Relaxed structures from a DFT study of an adlayer of acac on Ru(0001)

They can include metastable forms and reference structures, such as a clean host or a free molecule. Learned potentials proposed many of the starting structures, and made any amorphous part.

A slab (C10H14O4Ru100), relaxed in rev-vdW-DF2 with the first 50 atoms held:
128
Lattice="13.5531 0 0 -6.7765 11.7373 0 0 0 27.5" pbc="T T F"
Ru 0 1.565 6
Ru 2.711 1.565 6
Ru 5.421 1.565 6
Ru 8.132 1.565 6
Ru 10.842 1.565 6
Ru -1.355 3.912 6
Ru 1.355 3.912 6
Ru 4.066 3.912 6
Ru 6.777 3.912 6
Ru 9.487 3.912 6
Ru -2.711 6.26 6
Ru 0 6.26 6
Ru 2.711 6.26 6
Ru 5.421 6.26 6
Ru 8.132 6.26 6
Ru -4.066 8.607 6
Ru -1.355 8.607 6
Ru 1.355 8.607 6
Ru 4.066 8.607 6
Ru 6.776 8.607 6
Ru -5.421 10.955 6
Ru -2.711 10.955 6
Ru 0 10.955 6
Ru 2.711 10.955 6
Ru 5.421 10.955 6
Ru 1.355 0.782 8.138
Ru 4.066 0.782 8.138
Ru 6.777 0.782 8.138
Ru 9.487 0.782 8.138
Ru 12.198 0.782 8.138
Ru 0 3.13 8.138
Ru 2.711 3.13 8.138
Ru 5.421 3.13 8.138
Ru 8.132 3.13 8.138
Ru 10.843 3.13 8.138
Ru -1.355 5.477 8.138
Ru 1.355 5.477 8.138
Ru 4.066 5.477 8.138
Ru 6.777 5.477 8.138
Ru 9.487 5.477 8.138
Ru -2.711 7.825 8.138
Ru 0 7.825 8.138
Ru 2.711 7.825 8.138
Ru 5.421 7.825 8.138
Ru 8.132 7.825 8.138
Ru -4.066 10.172 8.138
Ru -1.355 10.172 8.138
Ru 1.355 10.172 8.138
Ru 4.066 10.172 8.138
Ru 6.777 10.172 8.138
Ru 5.428 6.258 10.247
Ru 0 1.565 10.281
Ru 2.703 1.554 10.275
Ru 5.424 1.563 10.27
Ru 8.126 1.562 10.275
Ru 10.842 1.567 10.275
Ru -1.361 3.911 10.285
Ru 1.352 3.922 10.287
Ru 4.06 3.908 10.271
Ru 6.775 3.91 10.271
Ru 9.49 3.91 10.285
Ru -0.002 6.25 10.279
Ru -2.711 6.258 10.269
Ru 2.713 6.265 10.268
Ru 8.138 6.263 10.262
Ru -4.069 8.609 10.272
Ru -1.366 8.611 10.272
Ru 1.352 8.61 10.279
Ru 4.063 8.598 10.277
Ru 6.776 8.61 10.274
Ru -5.417 10.957 10.275
Ru -2.715 10.95 10.267
Ru -0.011 10.96 10.27
Ru 2.713 10.956 10.277
Ru 5.418 10.956 10.28
Ru 1.388 0.762 12.329
Ru 4.064 0.788 12.339
Ru 6.734 0.764 12.324
Ru 9.459 0.761 12.346
Ru 2.737 3.087 12.319
Ru 5.399 3.13 12.323
Ru -1.372 5.524 12.331
Ru 6.8 5.48 12.312
Ru 9.491 5.529 12.328
Ru -2.719 7.822 12.338
Ru 8.14 7.814 12.337
Ru -0.065 7.85 12.324
Ru 4.039 10.121 12.341
Ru -4.069 10.172 12.339
Ru -1.371 10.174 12.339
Ru 1.285 10.185 12.313
Ru 6.819 10.162 12.323
Ru 12.215 0.75 12.35
Ru 0.045 3.165 12.38
Ru 8.084 3.153 12.376
Ru 10.841 3.158 12.385
Ru 4.118 5.435 12.389
Ru 1.368 5.526 12.366
Ru 5.477 7.81 12.407
Ru 2.635 7.87 12.463
O 2.2 6.53 14.073
O 3.533 8.977 14.065
H 0.646 3.032 14.217
H 7.471 3.035 14.233
O 9.425 0.926 14.398
O 12.237 0.928 14.409
C 3.436 5.939 14.359
C 4.686 8.26 14.378
C 9.553 2.219 14.532
C 12.109 2.224 14.523
C 4.604 6.814 14.467
C 10.83 2.896 14.569
C -0.235 2.995 14.967
C 8.341 2.978 14.989
H 10.828 3.897 15.006
H 2.607 4.063 15.041
H 5.447 6.356 14.991
H 5.778 10.02 15.002
H -0.455 4.022 15.282
H 8.56 3.998 15.325
C 3.327 4.824 15.378
C 5.583 8.992 15.351
H 4.297 4.33 15.523
H 6.542 8.471 15.473
H 0.26 2.43 15.775
H 7.844 2.394 15.781
H 2.981 5.234 16.344
H 5.081 9.061 16.333

A slab (C10H14O4Ru100), relaxed in rev-vdW-DF2 with the first 50 atoms held:
128
Lattice="13.5531 0 0 -6.7765 11.7373 0 0 0 27.5" pbc="T T F"
Ru 0 1.565 6
Ru 2.711 1.565 6
Ru 5.421 1.565 6
Ru 8.132 1.565 6
Ru 10.842 1.565 6
Ru -1.355 3.912 6
Ru 1.355 3.912 6
Ru 4.066 3.912 6
Ru 6.777 3.912 6
Ru 9.487 3.912 6
Ru -2.711 6.26 6
Ru 0 6.26 6
Ru 2.711 6.26 6
Ru 5.421 6.26 6
Ru 8.132 6.26 6
Ru -4.066 8.607 6
Ru -1.355 8.607 6
Ru 1.355 8.607 6
Ru 4.066 8.607 6
Ru 6.776 8.607 6
Ru -5.421 10.955 6
Ru -2.711 10.955 6
Ru 0 10.955 6
Ru 2.711 10.955 6
Ru 5.421 10.955 6
Ru 1.355 0.782 8.138
Ru 4.066 0.782 8.138
Ru 6.777 0.782 8.138
Ru 9.487 0.782 8.138
Ru 12.198 0.782 8.138
Ru 0 3.13 8.138
Ru 2.711 3.13 8.138
Ru 5.421 3.13 8.138
Ru 8.132 3.13 8.138
Ru 10.843 3.13 8.138
Ru -1.355 5.477 8.138
Ru 1.355 5.477 8.138
Ru 4.066 5.477 8.138
Ru 6.777 5.477 8.138
Ru 9.487 5.477 8.138
Ru -2.711 7.825 8.138
Ru 0 7.825 8.138
Ru 2.711 7.825 8.138
Ru 5.421 7.825 8.138
Ru 8.132 7.825 8.138
Ru -4.066 10.172 8.138
Ru -1.355 10.172 8.138
Ru 1.355 10.172 8.138
Ru 4.066 10.172 8.138
Ru 6.777 10.172 8.138
Ru 4.067 3.911 10.245
Ru -0.002 1.569 10.275
Ru 2.707 1.564 10.272
Ru 5.421 1.559 10.267
Ru 8.136 1.562 10.272
Ru 10.837 1.563 10.29
Ru -1.356 3.907 10.28
Ru 1.361 3.918 10.272
Ru 6.781 3.915 10.267
Ru 9.481 3.919 10.275
Ru -2.723 6.263 10.265
Ru -0.006 6.263 10.279
Ru 2.709 6.251 10.272
Ru 5.42 6.263 10.272
Ru 8.132 6.262 10.276
Ru -4.073 8.611 10.266
Ru -1.365 8.617 10.265
Ru 1.359 8.61 10.28
Ru 4.061 8.606 10.275
Ru 6.78 8.613 10.279
Ru -5.425 10.949 10.279
Ru -2.712 10.954 10.276
Ru -0.009 10.957 10.275
Ru 2.71 10.96 10.29
Ru 5.418 10.957 10.279
Ru 1.377 0.75 12.321
Ru 4.074 0.783 12.336
Ru 6.733 0.8 12.324
Ru 5.453 3.111 12.318
Ru 0.042 3.178 12.339
Ru 8.095 3.158 12.324
Ru -1.411 5.53 12.312
Ru 6.78 5.469 12.336
Ru 9.464 5.501 12.332
Ru -2.721 7.831 12.338
Ru -0.074 7.846 12.312
Ru 2.69 7.763 12.339
Ru 5.46 7.821 12.321
Ru 8.124 7.828 12.341
Ru -4.073 10.177 12.34
Ru -1.388 10.18 12.332
Ru 6.8 10.159 12.332
Ru 9.46 0.799 12.403
Ru 12.237 0.796 12.355
Ru 2.755 3.092 12.398
Ru 10.823 3.183 12.376
Ru 4.121 5.457 12.397
Ru 4.074 10.13 12.354
Ru 1.3 10.162 12.379
Ru 1.278 5.522 12.467
O 0.798 4.186 14.076
O 2.196 6.604 14.077
H 11.259 3.642 14.225
H 1.097 9.546 14.209
O 12.067 0.9 14.415
C 2.018 3.57 14.37
C 3.339 5.854 14.37
O 3.892 10.212 14.414
C 10.885 1.438 14.541
C 3.209 4.405 14.468
C 2.833 10.963 14.537
C 9.662 0.669 14.597
H 8.794 1.17 15.031
H 1.08 1.735 15.023
C 10.838 2.875 14.977
H 4.042 3.923 14.988
H 4.465 7.58 15.023
C 1.564 10.283 14.968
H 9.844 3.215 15.289
H 0.777 10.972 15.294
C 1.867 2.432 15.355
C 4.251 6.551 15.355
H 2.808 1.875 15.462
H 5.202 6.011 15.463
H 11.577 3.014 15.785
H 1.813 9.558 15.761
H 1.573 2.832 16.343
H 3.757 6.607 16.342

A slab (C15H21O6Ru100), relaxed in rev-vdW-DF2 with the first 50 atoms held:
142
Lattice="13.5531 0 0 -6.7765 11.7373 0 0 0 27.5" pbc="T T F"
Ru 0 1.565 6
Ru 2.711 1.565 6
Ru 5.421 1.565 6
Ru 8.132 1.565 6
Ru 10.842 1.565 6
Ru -1.355 3.912 6
Ru 1.355 3.912 6
Ru 4.066 3.912 6
Ru 6.777 3.912 6
Ru 9.487 3.912 6
Ru -2.711 6.26 6
Ru 0 6.26 6
Ru 2.711 6.26 6
Ru 5.421 6.26 6
Ru 8.132 6.26 6
Ru -4.066 8.607 6
Ru -1.355 8.607 6
Ru 1.355 8.607 6
Ru 4.066 8.607 6
Ru 6.776 8.607 6
Ru -5.421 10.955 6
Ru -2.711 10.955 6
Ru 0 10.955 6
Ru 2.711 10.955 6
Ru 5.421 10.955 6
Ru 1.355 0.782 8.138
Ru 4.066 0.782 8.138
Ru 6.777 0.782 8.138
Ru 9.487 0.782 8.138
Ru 12.198 0.782 8.138
Ru 0 3.13 8.138
Ru 2.711 3.13 8.138
Ru 5.421 3.13 8.138
Ru 8.132 3.13 8.138
Ru 10.843 3.13 8.138
Ru -1.355 5.477 8.138
Ru 1.355 5.477 8.138
Ru 4.066 5.477 8.138
Ru 6.777 5.477 8.138
Ru 9.487 5.477 8.138
Ru -2.711 7.825 8.138
Ru 0 7.825 8.138
Ru 2.711 7.825 8.138
Ru 5.421 7.825 8.138
Ru 8.132 7.825 8.138
Ru -4.066 10.172 8.138
Ru -1.355 10.172 8.138
Ru 1.355 10.172 8.138
Ru 4.066 10.172 8.138
Ru 6.777 10.172 8.138
Ru 4.068 3.913 10.246
Ru -5.423 10.955 10.246
Ru 0 10.954 10.247
Ru -0.004 1.572 10.268
Ru 2.714 1.569 10.259
Ru 5.423 1.56 10.259
Ru 8.135 1.554 10.267
Ru 10.84 1.558 10.277
Ru -1.351 3.908 10.276
Ru 1.365 3.922 10.268
Ru 6.786 3.913 10.268
Ru 9.482 3.91 10.277
Ru 2.708 6.24 10.275
Ru -2.709 6.266 10.275
Ru 0.007 6.259 10.276
Ru 5.42 6.274 10.28
Ru 8.131 6.265 10.276
Ru -4.076 8.607 10.266
Ru -1.359 8.598 10.267
Ru 1.367 8.601 10.281
Ru 4.066 8.607 10.299
Ru 6.794 8.614 10.275
Ru 5.41 10.945 10.281
Ru -2.715 10.956 10.258
Ru 2.698 10.966 10.277
Ru 1.366 0.782 12.303
Ru 4.069 0.78 12.32
Ru 12.26 0.82 12.321
Ru 5.421 3.122 12.302
Ru 10.881 3.152 12.317
Ru 6.783 5.405 12.32
Ru 9.497 5.429 12.318
Ru -1.395 5.495 12.316
Ru -0.061 7.856 12.32
Ru -1.357 10.175 12.302
Ru 6.713 0.765 12.411
Ru 2.759 3.084 12.408
Ru 8.161 3.123 12.365
Ru -0.009 3.158 12.364
Ru 4.149 5.442 12.399
Ru -2.73 7.803 12.363
Ru 2.703 7.761 12.357
Ru 5.482 7.847 12.357
Ru 1.292 10.124 12.397
Ru -4.052 10.229 12.406
Ru 4.019 10.212 12.356
Ru 6.767 10.253 12.399
Ru 9.57 0.816 12.474
Ru 1.28 5.527 12.481
Ru 8.133 7.736 12.474
O 8.645 1.928 14.067
O 0.786 4.168 14.067
O 2.245 6.536 14.091
O -4 7.984 14.071
O 6.774 8.055 14.092
O 3.191 11.219 14.094
C 7.49 1.219 14.376
C 1.979 3.521 14.374
C 3.199 4.304 14.445
C 3.372 5.755 14.371
C -4.04 9.34 14.374
C 6.883 9.42 14.372
C -5.33 10.002 14.445
C 1.952 10.633 14.372
C 0.781 11.508 14.446
H 1.002 1.718 15.034
H 6.417 2.966 15.037
H 4.014 3.799 14.971
H -1.989 9.404 15.034
H -5.304 10.961 14.969
H -0.064 11.054 14.972
H 4.557 7.387 15.148
H 2.769 8.787 15.144
H 4.875 9.629 15.145
C 6.611 1.935 15.376
C 1.798 2.401 15.374
C 4.271 6.365 15.422
C 2.028 9.546 15.419
C -2.98 9.749 15.373
C 5.902 9.895 15.42
H 5.652 1.411 15.498
H 2.73 1.832 15.495
H 5.195 5.78 15.532
H 1.059 9.038 15.525
H -2.957 10.842 15.492
H 5.944 10.988 15.527
H 7.124 1.983 16.354
H 1.499 2.82 16.352
H 3.742 6.389 16.393
H -3.192 9.283 16.352
H 6.145 9.429 16.393
H 2.311 9.988 16.393

A slab (C15H21O6Ru100), relaxed in rev-vdW-DF2 with the first 50 atoms held:
142
Lattice="13.5531 0 0 -6.7765 11.7373 0 0 0 27.5" pbc="T T F"
Ru 0 1.565 6
Ru 2.711 1.565 6
Ru 5.421 1.565 6
Ru 8.132 1.565 6
Ru 10.842 1.565 6
Ru -1.355 3.912 6
Ru 1.355 3.912 6
Ru 4.066 3.912 6
Ru 6.777 3.912 6
Ru 9.487 3.912 6
Ru -2.711 6.26 6
Ru 0 6.26 6
Ru 2.711 6.26 6
Ru 5.421 6.26 6
Ru 8.132 6.26 6
Ru -4.066 8.607 6
Ru -1.355 8.607 6
Ru 1.355 8.607 6
Ru 4.066 8.607 6
Ru 6.776 8.607 6
Ru -5.421 10.955 6
Ru -2.711 10.955 6
Ru 0 10.955 6
Ru 2.711 10.955 6
Ru 5.421 10.955 6
Ru 1.355 0.782 8.138
Ru 4.066 0.782 8.138
Ru 6.777 0.782 8.138
Ru 9.487 0.782 8.138
Ru 12.198 0.782 8.138
Ru 0 3.13 8.138
Ru 2.711 3.13 8.138
Ru 5.421 3.13 8.138
Ru 8.132 3.13 8.138
Ru 10.843 3.13 8.138
Ru -1.355 5.477 8.138
Ru 1.355 5.477 8.138
Ru 4.066 5.477 8.138
Ru 6.777 5.477 8.138
Ru 9.487 5.477 8.138
Ru -2.711 7.825 8.138
Ru 0 7.825 8.138
Ru 2.711 7.825 8.138
Ru 5.421 7.825 8.138
Ru 8.132 7.825 8.138
Ru -4.066 10.172 8.138
Ru -1.355 10.172 8.138
Ru 1.355 10.172 8.138
Ru 4.066 10.172 8.138
Ru 6.777 10.172 8.138
Ru 10.845 1.557 10.247
Ru 1.35 3.916 10.247
Ru -5.415 10.958 10.247
Ru 0 1.565 10.252
Ru 2.72 1.569 10.261
Ru 5.428 1.557 10.286
Ru 8.142 1.56 10.268
Ru -1.363 3.917 10.261
Ru 4.052 3.92 10.267
Ru 6.776 3.892 10.284
Ru 9.488 3.895 10.269
Ru -2.705 6.267 10.285
Ru 0.005 6.269 10.274
Ru 2.701 6.255 10.268
Ru 5.404 6.272 10.284
Ru 8.152 6.267 10.285
Ru -4.064 8.616 10.269
Ru -1.361 8.607 10.286
Ru 1.356 8.6 10.286
Ru 4.056 8.607 10.286
Ru 6.79 8.615 10.267
Ru -2.706 10.946 10.274
Ru 5.419 10.944 10.26
Ru 0.005 10.96 10.285
Ru 2.702 10.957 10.274
Ru 1.351 0.819 12.312
Ru 4.06 0.755 12.323
Ru 12.236 0.77 12.312
Ru -0.026 3.104 12.313
Ru 5.355 3.175 12.334
Ru 9.487 5.395 12.338
Ru -1.327 5.48 12.324
Ru 6.779 5.476 12.282
Ru -0.052 7.846 12.338
Ru 5.496 7.862 12.336
Ru 1.367 10.115 12.336
Ru -1.307 10.207 12.336
Ru 4.051 10.191 12.323
Ru 9.537 0.729 12.407
Ru 6.761 0.805 12.377
Ru 2.667 3.097 12.397
Ru 10.898 3.104 12.4
Ru 1.29 5.465 12.405
Ru 4.124 5.503 12.446
Ru -2.721 7.794 12.375
Ru 2.74 7.825 12.375
Ru 8.132 7.763 12.444
Ru -4.045 10.235 12.403
Ru 6.771 10.224 12.398
Ru 8.078 3.163 12.453
O 7.597 1.832 14.06
O 4.622 4.192 14.08
O 8.968 4.248 14.078
O 3.218 6.59 14.062
O -4.028 8.005 14.061
O 6.747 7.981 14.079
C 8.811 1.217 14.37
C 10.113 3.507 14.373
C 3.408 3.573 14.373
C 2.079 5.846 14.37
C 6.815 9.342 14.373
C -4.104 9.363 14.368
C 10 2.058 14.466
C 2.211 4.396 14.465
C -5.428 9.971 14.465
H 10.835 1.583 14.988
H 4.335 1.733 15.015
H 1.38 3.912 14.986
H -2.316 5.231 15.023
H 0.94 7.552 15.042
H -2.056 9.504 15.037
H 4.759 9.455 15.017
H -5.435 10.932 14.986
H 1.126 11.116 15.044
C 8.662 0.103 15.382
C 3.559 2.437 15.361
C 11.016 4.207 15.366
C 1.186 6.533 15.38
C -3.063 9.797 15.376
C 5.755 9.777 15.362
H 2.612 1.892 15.478
H -1.591 3.661 15.486
H 0.249 5.976 15.52
H -3.08 10.886 15.517
H 5.756 10.869 15.48
H 2.835 11.307 15.524
H 3.872 2.837 16.343
H 10.51 4.274 16.346
H -3.259 9.306 16.347
H 5.947 9.306 16.344
H 8.336 0.523 16.352
H 1.711 6.604 16.35

A slab (C15H21O6Ru100), relaxed in rev-vdW-DF2 with the first 50 atoms held:
142
Lattice="13.5531 0 0 -6.7765 11.7373 0 0 0 27.5" pbc="T T F"
Ru 0 1.565 6
Ru 2.711 1.565 6
Ru 5.421 1.565 6
Ru 8.132 1.565 6
Ru 10.842 1.565 6
Ru -1.355 3.912 6
Ru 1.355 3.912 6
Ru 4.066 3.912 6
Ru 6.777 3.912 6
Ru 9.487 3.912 6
Ru -2.711 6.26 6
Ru 0 6.26 6
Ru 2.711 6.26 6
Ru 5.421 6.26 6
Ru 8.132 6.26 6
Ru -4.066 8.607 6
Ru -1.355 8.607 6
Ru 1.355 8.607 6
Ru 4.066 8.607 6
Ru 6.776 8.607 6
Ru -5.421 10.955 6
Ru -2.711 10.955 6
Ru 0 10.955 6
Ru 2.711 10.955 6
Ru 5.421 10.955 6
Ru 1.355 0.782 8.138
Ru 4.066 0.782 8.138
Ru 6.777 0.782 8.138
Ru 9.487 0.782 8.138
Ru 12.198 0.782 8.138
Ru 0 3.13 8.138
Ru 2.711 3.13 8.138
Ru 5.421 3.13 8.138
Ru 8.132 3.13 8.138
Ru 10.843 3.13 8.138
Ru -1.355 5.477 8.138
Ru 1.355 5.477 8.138
Ru 4.066 5.477 8.138
Ru 6.777 5.477 8.138
Ru 9.487 5.477 8.138
Ru -2.711 7.825 8.138
Ru 0 7.825 8.138
Ru 2.711 7.825 8.138
Ru 5.421 7.825 8.138
Ru 8.132 7.825 8.138
Ru -4.066 10.172 8.138
Ru -1.355 10.172 8.138
Ru 1.355 10.172 8.138
Ru 4.066 10.172 8.138
Ru 6.777 10.172 8.138
Ru 4.071 3.914 10.244
Ru 9.486 3.914 10.244
Ru -1.359 8.61 10.242
Ru -0.014 1.569 10.286
Ru 2.71 1.562 10.281
Ru 5.415 1.555 10.275
Ru 8.146 1.571 10.272
Ru 10.828 1.567 10.269
Ru -1.351 3.903 10.276
Ru 1.369 3.924 10.271
Ru 6.774 3.915 10.264
Ru 0 6.248 10.269
Ru 2.711 6.246 10.267
Ru -2.717 6.266 10.259
Ru 5.416 6.261 10.266
Ru 8.117 6.27 10.268
Ru -4.065 8.619 10.265
Ru 1.366 8.606 10.271
Ru 4.06 8.605 10.277
Ru 6.777 8.607 10.28
Ru -5.424 10.949 10.284
Ru -2.72 10.942 10.272
Ru -0.011 10.964 10.274
Ru 2.708 10.96 10.277
Ru 5.414 10.964 10.284
Ru 1.288 0.788 12.318
Ru 6.827 0.793 12.343
Ru 5.415 3.113 12.306
Ru -1.407 5.5 12.312
Ru 6.782 5.491 12.325
Ru 9.476 5.48 12.303
Ru -0.022 7.834 12.296
Ru 5.44 7.83 12.323
Ru 1.345 10.117 12.315
Ru 4.052 10.103 12.326
Ru 6.711 10.196 12.327
Ru 4.053 0.753 12.365
Ru 12.169 0.769 12.378
Ru 2.759 3.098 12.386
Ru 0.04 3.182 12.35
Ru 8.113 3.197 12.397
Ru 10.848 3.202 12.402
Ru 4.136 5.455 12.41
Ru -2.682 7.788 12.404
Ru 2.688 7.816 12.372
Ru 8.11 7.855 12.365
Ru -1.3 10.145 12.4
Ru 9.462 0.693 12.474
Ru 1.27 5.498 12.481
Ru -4.159 10.219 12.476
O 8.074 0.983 14.097
O 10.857 0.983 14.064
O 0.854 4.165 14.105
O 2.217 6.594 14.065
O -4.643 8.87 14.071
O -3.212 11.259 14.08
C 8.15 2.347 14.368
C 10.781 2.341 14.373
C 9.464 2.966 14.44
C 2.088 3.56 14.365
C 3.365 5.866 14.378
C -3.442 8.232 14.371
C -2.232 9.034 14.442
C -2.082 10.488 14.372
C 3.264 4.418 14.462
H 1.292 1.636 14.972
H 6.095 2.579 15.002
H 9.471 3.926 14.964
H 4.105 3.95 14.982
H 9.158 6.418 15.033
H 4.478 7.594 15.04
H -1.407 8.541 14.965
H 5.768 0.426 15.182
H -0.779 2.377 15.173
C 2.004 2.398 15.331
H 2.981 1.909 15.441
C 7.11 2.826 15.359
C 11.779 2.757 15.426
C 4.254 6.57 15.379
C -3.608 7.111 15.372
C -1.21 11.116 15.433
H -1.712 3.852 15.506
H 7.174 3.915 15.489
H 5.202 6.031 15.506
H -2.668 6.554 15.495
H -0.247 10.595 15.518
H 7.265 2.334 16.337
H 1.661 2.753 16.321
H 11.479 2.339 16.404
H 3.74 6.632 16.355
H -3.911 7.527 16.35
H -1.73 11.076 16.408

A slab (C15H21O6Ru100), relaxed in rev-vdW-DF2 with the first 50 atoms held:
142
Lattice="13.5531 0 0 -6.7765 11.7373 0 0 0 27.5" pbc="T T F"
Ru 0 1.565 6
Ru 2.711 1.565 6
Ru 5.421 1.565 6
Ru 8.132 1.565 6
Ru 10.842 1.565 6
Ru -1.355 3.912 6
Ru 1.355 3.912 6
Ru 4.066 3.912 6
Ru 6.777 3.912 6
Ru 9.487 3.912 6
Ru -2.711 6.26 6
Ru 0 6.26 6
Ru 2.711 6.26 6
Ru 5.421 6.26 6
Ru 8.132 6.26 6
Ru -4.066 8.607 6
Ru -1.355 8.607 6
Ru 1.355 8.607 6
Ru 4.066 8.607 6
Ru 6.776 8.607 6
Ru -5.421 10.955 6
Ru -2.711 10.955 6
Ru 0 10.955 6
Ru 2.711 10.955 6
Ru 5.421 10.955 6
Ru 1.355 0.782 8.138
Ru 4.066 0.782 8.138
Ru 6.777 0.782 8.138
Ru 9.487 0.782 8.138
Ru 12.198 0.782 8.138
Ru 0 3.13 8.138
Ru 2.711 3.13 8.138
Ru 5.421 3.13 8.138
Ru 8.132 3.13 8.138
Ru 10.843 3.13 8.138
Ru -1.355 5.477 8.138
Ru 1.355 5.477 8.138
Ru 4.066 5.477 8.138
Ru 6.777 5.477 8.138
Ru 9.487 5.477 8.138
Ru -2.711 7.825 8.138
Ru 0 7.825 8.138
Ru 2.711 7.825 8.138
Ru 5.421 7.825 8.138
Ru 8.132 7.825 8.138
Ru -4.066 10.172 8.138
Ru -1.355 10.172 8.138
Ru 1.355 10.172 8.138
Ru 4.066 10.172 8.138
Ru 6.777 10.172 8.138
Ru 10.842 1.555 10.242
Ru 4.061 3.913 10.242
Ru -5.42 10.956 10.247
Ru 5.423 1.547 10.273
Ru -0.007 1.573 10.258
Ru 2.711 1.571 10.258
Ru 8.139 1.563 10.268
Ru -1.36 3.908 10.274
Ru 1.359 3.922 10.271
Ru 6.779 3.907 10.268
Ru 9.484 3.893 10.267
Ru 2.698 6.25 10.266
Ru -2.72 6.27 10.28
Ru 0.004 6.264 10.284
Ru 5.404 6.277 10.277
Ru 8.135 6.266 10.284
Ru -4.073 8.617 10.267
Ru -1.364 8.609 10.28
Ru 1.357 8.599 10.289
Ru 4.055 8.603 10.291
Ru 6.787 8.615 10.271
Ru 5.412 10.946 10.265
Ru -2.711 10.951 10.268
Ru -0.001 10.959 10.281
Ru 2.702 10.956 10.273
Ru 1.352 0.788 12.3
Ru 4.061 0.782 12.325
Ru 12.234 0.785 12.311
Ru 5.39 3.131 12.297
Ru 6.717 5.448 12.299
Ru 9.464 5.395 12.335
Ru -1.388 5.509 12.308
Ru -0.074 7.867 12.333
Ru 1.353 10.134 12.332
Ru -1.325 10.212 12.33
Ru 4.034 10.175 12.327
Ru 9.538 0.73 12.405
Ru 6.763 0.789 12.379
Ru 2.74 3.091 12.405
Ru 10.875 3.101 12.389
Ru 0 3.151 12.353
Ru 4.118 5.451 12.401
Ru -2.744 7.796 12.369
Ru 2.68 7.815 12.382
Ru 5.472 7.849 12.352
Ru -4.05 10.236 12.41
Ru 6.76 10.237 12.392
Ru 8.062 3.173 12.465
Ru 1.256 5.512 12.474
Ru 8.109 7.757 12.457
O 7.608 1.821 14.063
O 0.769 4.166 14.084
O 8.968 4.249 14.085
O 2.207 6.553 14.067
O -4.027 7.989 14.063
O 6.748 8.037 14.095
C 8.827 1.216 14.373
C 1.975 3.531 14.374
C 10.12 3.512 14.368
C 3.185 4.334 14.446
C 3.336 5.787 14.371
C -4.074 9.345 14.374
C 6.847 9.403 14.366
C 10.011 2.065 14.467
C -5.373 9.992 14.458
H 10.851 1.594 14.986
H 1.032 1.71 15.031
H 4.01 3.842 14.969
H -2.31 5.253 14.98
H -2.019 9.434 15.033
H 4.798 9.66 15.016
H -5.353 10.954 14.979
H 1.152 11.111 15.053
H 4.407 7.471 15.169
C 11.049 4.223 15.327
C 8.684 0.103 15.388
C 1.816 2.406 15.373
H -1.541 3.702 15.41
C 4.207 6.425 15.427
C -3.016 9.759 15.373
C 5.818 9.892 15.364
H 2.757 1.851 15.491
H 5.17 5.904 15.516
H -3.002 10.85 15.502
H 5.896 10.981 15.496
H 2.86 11.313 15.53
H 10.578 4.286 16.325
H -3.221 9.282 16.349
H 5.976 9.399 16.341
H 8.357 0.523 16.357
H 1.515 2.817 16.354
H 3.687 6.393 16.402
